Relaxed crystal structures

Bi2Cu2O5 (R-3m), relaxed in r2SCAN+rVV10:
{"group": "R-3m", "cell": {"a": 3.647, "c": 31.716}, "sites": [["Bi", "6c", 0, 0, 0.3816], ["Cu", "6c", 0, 0, 0.1963], ["O", "3a", 0, 0, 0], ["O", "6c", 0, 0, 0.1364], ["O", "6c", 0, 0, 0.258]]}

Bi2Cu2O5 (P42/m), relaxed in r2SCAN+rVV10:
{"group": "P4_2/m", "cell": {"a": 6.631, "c": 5.446}, "sites": [["Bi", "4j", 0.2635, 0.1063, 0], ["Cu", "4j", 0.3115, 0.5746, 0], ["O", "8k", 0.2293, 0.3776, 0.2459], ["O", "2e", 0, 0, 0.25]]}

Bi2Cu2O5 (C2/c), relaxed in r2SCAN+rVV10:
{"group": "C2/c", "cell": {"a": 19.51, "b": 4.841, "c": 5.27, "beta": 104.94}, "sites": [["Bi", "8f", 0.1656, 0.2291, 0.1087], ["Cu", "8f", 0.0397, 0.2437, 0.536], ["O", "4e", 0, 0.5039, 0.25], ["O", "8f", 0.0816, 0.0072, 0.3238], ["O", "8f", 0.2083, 0.1528, 0.7644]]}

Bi2Cu2O5 (Ibam), relaxed in r2SCAN+rVV10:
{"group": "Ibam", "cell": {"a": 5.013, "b": 17.929, "c": 5.322}, "sites": [["Bi", "8j", 0.7416, 0.1682, 0], ["Cu", "8j", 0.2573, 0.0395, 0], ["O", "4a", 0, 0, 0.25], ["O", "8g", 0, 0.4178, 0.25], ["O", "8g", 0, 0.2689, 0.25]]}

Bi2Cu2O5 (Pcc2), relaxed in r2SCAN+rVV10:
{"group": "Pcc2", "cell": {"a": 4.804, "b": 19.059, "c": 5.286}, "sites": [["Bi", "4e", 0.2262, 0.0821, 0], ["Bi", "4e", 0.2698, 0.2503, 0.3745], ["Cu", "4e", 0.2511, 0.4568, 0.4229], ["Cu", "4e", 0.2564, 0.3746, 0.9213], ["O", "2a", 0, 0, 0.207], ["O", "2d", 0.5, 0.5, 0.173], ["O", "4e", 0.0017, 0.4142, 0.1722], ["O", "4e", 0.1516, 0.1254, 0.3801], ["O", "4e", 0.3477, 0.2075, 0.9923], ["O", "4e", 0.4937, 0.3333, 0.6699]]}

Bi2Cu2O5 (C2/m), relaxed in r2SCAN+rVV10:
{"group": "C2/m", "cell": {"a": 11.422, "b": 3.935, "c": 5.572, "beta": 108.23}, "sites": [["Bi", "4i", 0.116, 0.5, 0.332], ["Cu", "4i", 0.1524, 0, -0.0732], ["O", "2a", 0, 0, 0], ["O", "4i", 0.1648, 0.5, -0.0272], ["O", "4i", 0.1806, 0, 0.5454]]}

Bi2Cu2O5 (Iba2), relaxed in r2SCAN+rVV10:
{"group": "Iba2", "cell": {"a": 4.87, "b": 18.678, "c": 5.24}, "sites": [["Bi", "8c", 0.7295, 0.1665, 0.951], ["Cu", "8c", 0.744, 0.0401, 0.4922], ["O", "4a", 0, 0, 0.2429], ["O", "8c", 0.5091, 0.0823, 0.2388], ["O", "8c", 0.6515, 0.2104, 0.5635]]}

Bi2Cu2O5 (Pna21), relaxed in r2SCAN+rVV10:
{"group": "Pna2_1", "cell": {"a": 10.594, "b": 3.702, "c": 12.979}, "sites": [["Bi", "4a", 0.2181, 0.1704, 0], ["Bi", "4a", 0.0354, 0.2434, 0.3204], ["Cu", "4a", 0.9917, 0.6205, 0.1014], ["Cu", "4a", 0.2677, 0.6193, 0.207], ["O", "4a", 0.187, 0.648, 0.3399], ["O", "4a", 0.3411, 0.5949, 0.0662], ["O", "4a", 0.1276, 0.33, 0.1604], ["O", "4a", 0.4221, 0.8604, 0.2378], ["O", "4a", 0.4328, 0.0668, 0.4677]]}

Bi2Cu2O5 (Pbcn), relaxed in r2SCAN+rVV10:
{"group": "Pbcn", "cell": {"a": 18.63, "b": 4.867, "c": 5.247}, "sites": [["Bi", "8d", 0.1665, 0.2299, 0.943], ["Cu", "8d", 0.0401, 0.2438, 0.4925], ["O", "4c", 0, 0.5117, 0.25], ["O", "8d", 0.0824, 0.0164, 0.2332], ["O", "8d", 0.2107, 0.1507, 0.5564]]}

Bi2Cu2O5 (Pbcm), relaxed in r2SCAN+rVV10:
{"group": "Pbcm", "cell": {"a": 9.784, "b": 6.964, "c": 7.165}, "sites": [["Bi", "4d", 0.2304, 0.1833, 0.25], ["Bi", "4d", 0.2642, 0.7028, 0.25], ["Cu", "4a", 0, 0, 0], ["Cu", "4b", 0.5, 0, 0], ["O", "4c", 0.0876, 0.25, 0], ["O", "4d", 0.0701, 0.9732, 0.25], ["O", "4d", 0.4721, 0.611, 0.25], ["O", "8e", 0.3123, 0.5532, 0.5554]]}
